Relaxed surfaces of SrCdSi2P4 (I-4)

Miller indices refer to the conventional cell with roughly a = 6.5 Å, c = 8.4 Å. A slab's termination, or an adsorbate's site, needn't be the most stable one. Unless it was free, the lattice is the bulk crystal's, which may come from another functional.

A (101) slab (3 Cd, 12 P, 6 Si and 3 Sr atoms), relaxed in r2SCAN with the first 8 atoms held:
24
Lattice="6.236 0 0 2.9163 5.5121 0 0 0 29.8621" pbc="T T F"
Sr 3.32 1.999 12.837
P 3.947 4.812 13.496
Cd 6.438 3.877 14.121
P 4.471 0.68 15.219
Si 0.403 0.243 15.405
P 1.404 2.167 15.88
Si 3.521 2.121 16.689
P 3.86 4.337 17.025
Sr 5.637 0.048 8.008
P 6.926 2.878 8.021
Cd 2.625 2.064 9.56
P 4.081 4.275 9.927
Si 6.247 3.687 10.005
P 4.277 0.134 10.657
Si 0.237 0.116 11.529
P 6.815 2.353 11.717
Sr 6.784 4.297 17.837
P 4.459 1.826 18.838
P 4.875 5.334 20.227
Si 3.955 3.343 20.527
P 8.012 3.839 20.546
Si 4.079 0.305 20.668
Cd 6.86 1.721 21.161
P 4.557 1.89 22.156

A (100) slab (4 Cd, 16 P, 8 Si and 4 Sr atoms), relaxed in r2SCAN with the first 12 atoms held:
32
Lattice="6.4345 0 0 0 8.529 0 0 0 28.4995" pbc="T T F"
Sr 0 0 12.641
Cd 3.217 2.132 12.641
Si 0 4.265 12.641
Si 3.217 6.397 12.641
P 4.941 5.455 13.773
P 1.131 3.074 14.135
P 2.086 7.338 14.365
P 4.711 1.191 14.727
Si 3.217 0 15.858
Si 0 2.132 15.858
Sr 3.217 4.265 15.858
Cd 0 6.397 15.858
P 0.069 4.202 7.981
P 4.653 1.332 8.104
Sr 3.011 3.911 8.939
Si 6.174 2.482 9.337
Si 3.419 0.467 9.633
Cd 6.096 5.878 9.794
P 1.534 1.257 10.372
P 4.267 7.401 10.874
P 5.113 3.19 11.199
P 1.653 5.266 11.471
P 1.565 1.002 17.029
P 4.539 7.455 17.3
P 5.385 3.137 17.625
P 1.684 5.522 18.127
Cd 3.556 1.613 18.705
Si 6.233 4.731 18.866
Si 3.477 6.747 19.162
Sr 0.207 8.176 19.56
P 4.998 5.597 20.395
P 3.148 8.466 20.518

A (110) slab (3 Cd, 12 P, 6 Si and 3 Sr atoms), relaxed in r2SCAN with the first 8 atoms held:
24
Lattice="6.236 0 0 -0.4034 6.2229 0 0 0 27.4496" pbc="T T F"
P 1.001 0.694 12.25
Si 3.118 0 12.669
Cd -0.202 3.111 12.669
P 3.544 4.155 13.088
P 3.456 0.973 14.688
Sr 0 0 14.944
Si 2.916 3.111 14.944
P 0.748 3.512 15.2
P 4.058 3.328 7.197
Cd 4.574 5.692 7.636
P 0.56 0.985 8.442
Si 5.631 2.858 8.54
P 0.076 4.078 10.24
Sr 2.926 3.269 10.258
Si 6.171 0.047 10.433
P 3.992 0.437 10.632
P 3.878 3.741 16.822
Cd 3.158 0.068 17.232
Si 6.01 3.145 17.203
P 0.688 1.124 17.728
Si 5.349 6.06 19.006
P 0.055 4.077 19.231
Sr 3.071 3.271 19.625
P 3.816 0.224 19.798

A (121) slab (4 Cd, 16 P, 8 Si and 4 Sr atoms), relaxed in r2SCAN with the first 13 atoms held:
32
Lattice="6.236 0 0 -2.5129 10.3843 0 0 0 26.0303" pbc="T T F"
Si 0.605 5.4 11.514
P 4.724 4.593 11.586
P 3.86 0.62 11.999
P 1.434 7.442 12.043
Sr 0.403 1.607 12.195
Cd 3.925 8.197 12.877
P 1.555 4.156 13.153
Si 3.723 4.404 13.559
Si 3.521 0.61 14.24
P -1.108 10.187 14.313
P 4.263 6.213 14.726
P 4.351 2.652 14.77
Sr 0.807 7.2 14.922
P 4.26 3.618 7.438
Cd 3.394 1.522 8.425
Si -0.269 3.503 8.657
P 1.658 9.498 8.767
P 0.918 1.688 9.189
Sr 3.726 6.084 9.219
P 0.789 5.327 9.27
Si 3.619 10.183 9.442
P -1.396 8.698 10.462
Si 0.78 9.192 10.856
Cd 0.753 3.128 15.43
P 2.002 9.821 15.973
Si -2.025 10.247 16.372
Si 3.564 6.775 16.736
P 0.913 1.719 17.537
Sr 3.991 2.02 17.589
P 1.861 5.83 17.587
P -1.663 8.487 17.785
Cd 0.872 8.163 17.904
